Relaxed structures: SrHfP2O8

In SrHfP2O8, one P atom in 6 was replaced by Ge or As. All runs used one cell of 36 atoms, in which the atoms and the lattice relaxed.

SrHfP2O8 (C2/m), relaxed in HSE06:
{"group": "C2/m", "cell": {"a": 8.402, "b": 5.315, "c": 7.566, "beta": 91.63}, "sites": [["Hf", "2c", 0, 0, 0.5], ["O", "4i", 0.2052, 0.5, 0.0894], ["O", "4i", 0.2313, 0, 0.5793], ["O", "8j", 0.0365, 0.2628, 0.2994], ["P", "4i", 0.1411, 0.5, 0.2724], ["Sr", "2a", 0, 0, 0]]}

SrHfP2O8 (C2/m), relaxed in PBEsol:
{"group": "C2/m", "cell": {"a": 8.338, "b": 5.32, "c": 7.491, "beta": 91.93}, "sites": [["Hf", "2c", 0, 0, 0.5], ["O", "4i", 0.205, 0.5, 0.0859], ["O", "4i", 0.2343, 0, 0.5748], ["O", "8j", 0.0319, 0.2615, 0.2967], ["P", "4i", 0.1386, 0.5, 0.2711], ["Sr", "2a", 0, 0, 0]]}

SrHfP2O8 (C2/m), relaxed in r2SCAN+D3(BJ):
{"group": "C2/m", "cell": {"a": 8.242, "b": 5.311, "c": 7.489, "beta": 92.72}, "sites": [["Hf", "2c", 0, 0, 0.5], ["O", "4i", 0.2001, 0.5, 0.0883], ["O", "4i", 0.2387, 0, 0.5725], ["O", "8j", 0.0268, 0.2623, 0.2963], ["P", "4i", 0.1337, 0.5, 0.2719], ["Sr", "2a", 0, 0, 0]]}

Ge substituting for P in SrHfP2O8 (C2/m), 1 in 6, spin-polarized, relaxed in HSE06:
36
Lattice="-8.5557 -0.0014 0.0034 4.0407 -2.6915 7.4778 4.2793 8.0759 -0.002" pbc="T T T"
Sr -4.578 2.574 0.022
Sr 0.14 5.704 0.002
O -2.725 -0.072 0.596
O 1.623 2.705 0.573
O -2.528 5.492 0.642
P -3.169 0.007 2.036
P 1.124 2.723 1.991
P -3.099 5.357 2.033
O 0.25 1.464 2.24
O 0.286 4.005 2.225
O -3.942 4.067 2.183
O -4.038 1.271 2.269
O 4.523 6.584 2.278
O 0.222 6.842 2.345
O -2.034 0.024 3.044
O 2.266 2.726 3.022
O -2.04 5.347 3.136
Hf -0.098 0.018 3.699
Hf 4.161 2.704 3.751
Hf -0.124 5.364 3.775
O 1.785 0.02 4.206
O 1.831 5.4 4.338
O -2.448 2.692 4.355
O -0.521 -1.366 5.226
O -0.385 3.831 5.156
O 3.846 4.206 5.153
O -0.57 1.335 5.274
O -4.762 -1.503 5.43
O 3.824 1.482 5.386
P -1.363 2.655 5.427
P 2.921 5.424 5.401
Ge 2.932 0 5.468
O -1.873 2.787 6.84
O 2.408 5.372 6.821
O 2.111 0.014 7.09
Sr -0.079 5.022 7.454

Ge substituting for P in SrHfP2O8 (C2/m), 1 in 6, spin-polarized, relaxed in PBEsol:
36
Lattice="-8.4826 0.0056 -0.0518 4.057 -2.704 7.4381 4.236 8.0588 0.0107" pbc="T T T"
Sr -4.476 2.527 -0.018
Sr 0.178 5.43 0.025
O -2.627 0.006 0.526
O 1.623 2.839 0.54
O -2.415 5.379 0.584
P -3.112 0.012 1.974
P 1.116 2.725 1.963
P -3.046 5.318 1.981
O 0.282 1.415 2.143
O -3.917 4.044 2.136
O -4.016 1.256 2.22
O 0.217 3.968 2.239
O 4.514 6.571 2.191
O 0.26 6.789 2.229
O -1.987 0.014 3.007
O 2.246 2.715 3.021
O -2.025 5.355 3.127
Hf -0.044 -0.002 3.653
Hf -0.099 5.385 3.745
Hf 4.126 2.672 3.772
O 1.835 0.032 4.138
O 1.866 5.4 4.243
O -2.395 2.713 4.281
O -0.309 3.837 5.105
O -0.412 -1.41 5.156
O -0.522 1.32 5.204
O 3.778 4.128 5.219
O -4.696 -1.494 5.365
O 3.882 1.425 5.358
P -1.303 2.659 5.361
P 2.899 5.407 5.382
Ge 2.874 -0.003 5.52
O -1.806 2.804 6.788
O 2.31 5.474 6.781
O 2.086 0.07 7.101
Sr -0.209 5.089 7.373

Ge substituting for P in SrHfP2O8 (C2/m), 1 in 6, spin-polarized, relaxed in r2SCAN:
36
Lattice="-8.4457 0.0006 0.0206 3.9744 -2.6988 7.4336 4.2224 8.0807 -0.0153" pbc="T T T"
Sr -4.518 2.602 0.027
Sr 0.131 5.65 0.008
O 1.548 2.728 0.539
O -2.62 -0.064 0.622
O -2.489 5.469 0.643
P -3.136 0.008 2.044
P 1.055 2.722 1.963
P -3.089 5.352 2.03
O -4.018 1.271 2.242
O 0.192 1.449 2.199
O 0.21 4.001 2.208
O -3.936 4.062 2.169
O 4.417 6.581 2.233
O 0.19 6.841 2.299
O 2.193 2.724 3.004
O -2.055 0.022 3.112
O -2.06 5.354 3.164
Hf -0.092 0.007 3.682
Hf 4.092 2.694 3.723
Hf -0.129 5.377 3.757
O 1.811 0.023 4.118
O -2.392 2.686 4.303
O 1.838 5.412 4.275
O -0.353 3.843 5.141
O 3.816 4.192 5.137
O -0.459 -1.379 5.212
O -0.513 1.34 5.248
O -4.684 -1.499 5.424
Ge 2.889 0 5.447
O 3.796 1.477 5.361
P -1.323 2.655 5.395
P 2.902 5.425 5.371
O -1.849 2.77 6.807
O 2.364 5.39 6.784
O 2.066 0.021 7.055
Sr -0.151 5.07 7.431

Ge substituting for P in SrHfP2O8 (C2/m), 1 in 6, spin-polarized, relaxed in r2SCAN+D3(BJ):
36
Lattice="-8.3602 0.002 0.0413 3.9163 -2.6979 7.3851 4.1783 8.0706 -0.0275" pbc="T T T"
Sr -4.495 2.61 0.032
Sr 0.138 5.624 0.014
O 1.49 2.743 0.512
O -2.569 -0.074 0.637
O -2.465 5.466 0.647
P 1.004 2.721 1.938
P -3.119 0.006 2.046
P -3.082 5.344 2.026
O -4.003 1.27 2.22
O 0.152 1.439 2.166
O 0.156 3.994 2.192
O -3.926 4.052 2.153
O 4.331 6.566 2.2
O 0.158 6.831 2.275
O 2.139 2.722 2.979
O -2.071 0.023 3.146
O -2.078 5.348 3.179
Hf -0.095 0.003 3.66
Hf 4.04 2.684 3.69
Hf -0.139 5.375 3.741
O 1.818 0.026 4.053
O 1.833 5.411 4.23
O -2.355 2.679 4.269
O -0.33 3.84 5.126
O 3.788 4.178 5.113
O -0.421 -1.383 5.193
O -0.481 1.338 5.225
O 3.763 1.475 5.331
P 2.885 5.418 5.338
O -4.636 -1.498 5.422
Ge 2.857 0 5.413
P -1.296 2.648 5.371
O 2.336 5.399 6.747
O -1.828 2.752 6.781
O 2.021 0.028 7.013
Sr -0.168 5.069 7.397

As substituting for P in SrHfP2O8 (C2/m), 1 in 6, relaxed in HSE06:
36
Lattice="-8.4383 -0.0017 0.0051 3.9841 -2.6786 7.5705 4.2208 8.0376 -0.0031" pbc="T T T"
Sr -4.128 7.8 0.02
O -2.581 -0.154 0.68
O 1.677 2.644 0.65
O -2.527 5.537 0.702
P 1.12 2.683 2.042
P -3.122 -0.018 2.075
P -3.093 5.369 2.084
O -3.967 1.275 2.235
O -3.922 4.063 2.209
O 0.23 1.429 2.279
O 0.271 3.967 2.256
O 4.399 6.577 2.346
O 0.176 6.801 2.359
O 2.204 2.688 3.133
O -2.062 0.015 3.17
O -2.046 5.332 3.198
Hf -0.136 0.022 3.772
Hf -4.313 2.681 3.756
Hf -0.118 5.331 3.798
O 1.81 -0.003 4.25
O -2.38 2.669 4.367
O 1.822 5.367 4.375
O 3.823 4.155 5.194
O -0.497 -1.367 5.306
O -0.489 1.379 5.321
O -0.42 3.888 5.274
O -4.659 -1.399 5.422
O 3.8 1.386 5.364
P -1.347 2.66 5.491
P 2.896 5.371 5.459
As 2.832 0.004 5.578
O -1.916 2.712 6.881
O 2.367 5.275 6.866
O 2.1 0.038 7.043
Sr -0.358 -0.022 7.569
Sr 4.018 2.951 7.568

As substituting for P in SrHfP2O8 (C2/m), 1 in 6, relaxed in PBEsol:
36
Lattice="-8.3702 -0.0011 0.0289 3.9305 -2.681 7.4813 4.1862 8.0424 -0.0154" pbc="T T T"
Sr 0.033 5.631 -0.001
Sr -4.092 7.798 0.036
O 1.641 2.648 0.598
O -2.545 -0.164 0.663
O -2.51 5.556 0.681
P 1.076 2.687 1.997
P -3.117 -0.019 2.056
P -3.096 5.371 2.065
O -3.973 1.283 2.197
O 0.181 1.422 2.23
O 0.219 3.981 2.207
O -3.928 4.053 2.174
O 4.31 6.58 2.299
O 0.129 6.801 2.317
O 2.153 2.694 3.109
O -2.083 0.018 3.19
O -2.066 5.333 3.208
Hf -0.143 0.024 3.734
Hf -4.291 2.676 3.729
Hf -0.13 5.338 3.761
O 1.818 0.001 4.155
O -2.347 2.668 4.295
O 1.82 5.376 4.291
O 3.815 4.149 5.144
O -0.388 3.893 5.237
O -0.463 -1.362 5.271
O -0.461 1.371 5.29
O 3.792 1.397 5.324
O -4.604 -1.413 5.408
P -1.329 2.661 5.447
P 2.881 5.375 5.402
As 2.807 0.004 5.528
O -1.915 2.716 6.841
O 2.337 5.28 6.816
O 2.057 0.044 6.998
Sr -0.392 -0.024 7.489

As substituting for P in SrHfP2O8 (C2/m), 1 in 6, relaxed in r2SCAN:
36
Lattice="-8.3475 -0.0004 0.0568 3.8952 -2.6814 7.5017 4.1741 8.0413 -0.0296" pbc="T T T"
Sr 0.031 5.595 0.002
Sr -4.088 7.83 0.052
O 1.609 2.647 0.618
O -2.56 -0.149 0.699
O -2.522 5.543 0.714
P 1.05 2.684 2.013
P -3.132 -0.018 2.086
P -3.108 5.373 2.092
O -3.984 1.276 2.232
O 0.16 1.425 2.246
O 0.197 3.971 2.222
O -3.937 4.062 2.205
O 4.285 6.579 2.294
O 0.114 6.801 2.327
O 2.123 2.692 3.118
O -2.103 0.015 3.215
O -2.084 5.337 3.231
Hf -0.159 0.02 3.751
Hf -4.291 2.682 3.76
Hf -0.141 5.336 3.776
O 1.804 0.002 4.177
O -2.343 2.671 4.323
O 1.814 5.371 4.301
O 3.791 4.148 5.158
O -0.467 -1.372 5.286
O -0.465 1.379 5.303
O 3.776 1.388 5.321
O -0.398 3.892 5.259
O -4.596 -1.401 5.43
P 2.867 5.372 5.41
As 2.8 0.005 5.53
P -1.327 2.662 5.468
O 2.319 5.291 6.814
O -1.91 2.709 6.856
O 2.069 0.043 7.002
Sr -0.411 -0.025 7.522

As substituting for P in SrHfP2O8 (C2/m), 1 in 6, relaxed in r2SCAN+D3(BJ):
36
Lattice="-8.2684 -0.0004 0.0785 3.8384 -2.6781 7.4505 4.1346 8.0306 -0.0408" pbc="T T T"
Sr 0.03 5.574 0.003
Sr -4.05 7.84 0.067
O 1.569 2.639 0.598
O -2.529 -0.151 0.707
O -2.507 5.53 0.714
P 1.007 2.68 1.991
P -3.124 -0.019 2.083
P -3.105 5.366 2.085
O -3.974 1.276 2.216
O 0.118 1.422 2.221
O 0.159 3.968 2.196
O -3.936 4.058 2.195
O 4.21 6.573 2.257
O 0.079 6.791 2.3
O 2.07 2.687 3.105
O -2.121 0.013 3.236
O -2.099 5.33 3.239
Hf -0.168 0.019 3.731
Hf -4.26 2.677 3.749
Hf -0.15 5.33 3.756
O 1.801 0.002 4.13
O -2.307 2.665 4.287
O 1.81 5.361 4.251
O 3.771 4.139 5.131
O -0.384 3.893 5.245
O -0.446 -1.371 5.268
O -0.437 1.381 5.282
O 3.75 1.389 5.292
O -4.536 -1.396 5.418
P -1.307 2.658 5.444
P 2.847 5.364 5.375
As 2.778 0.005 5.496
O -1.9 2.692 6.827
O 2.289 5.286 6.775
O 2.047 0.038 6.967
Sr -0.432 -0.016 7.479
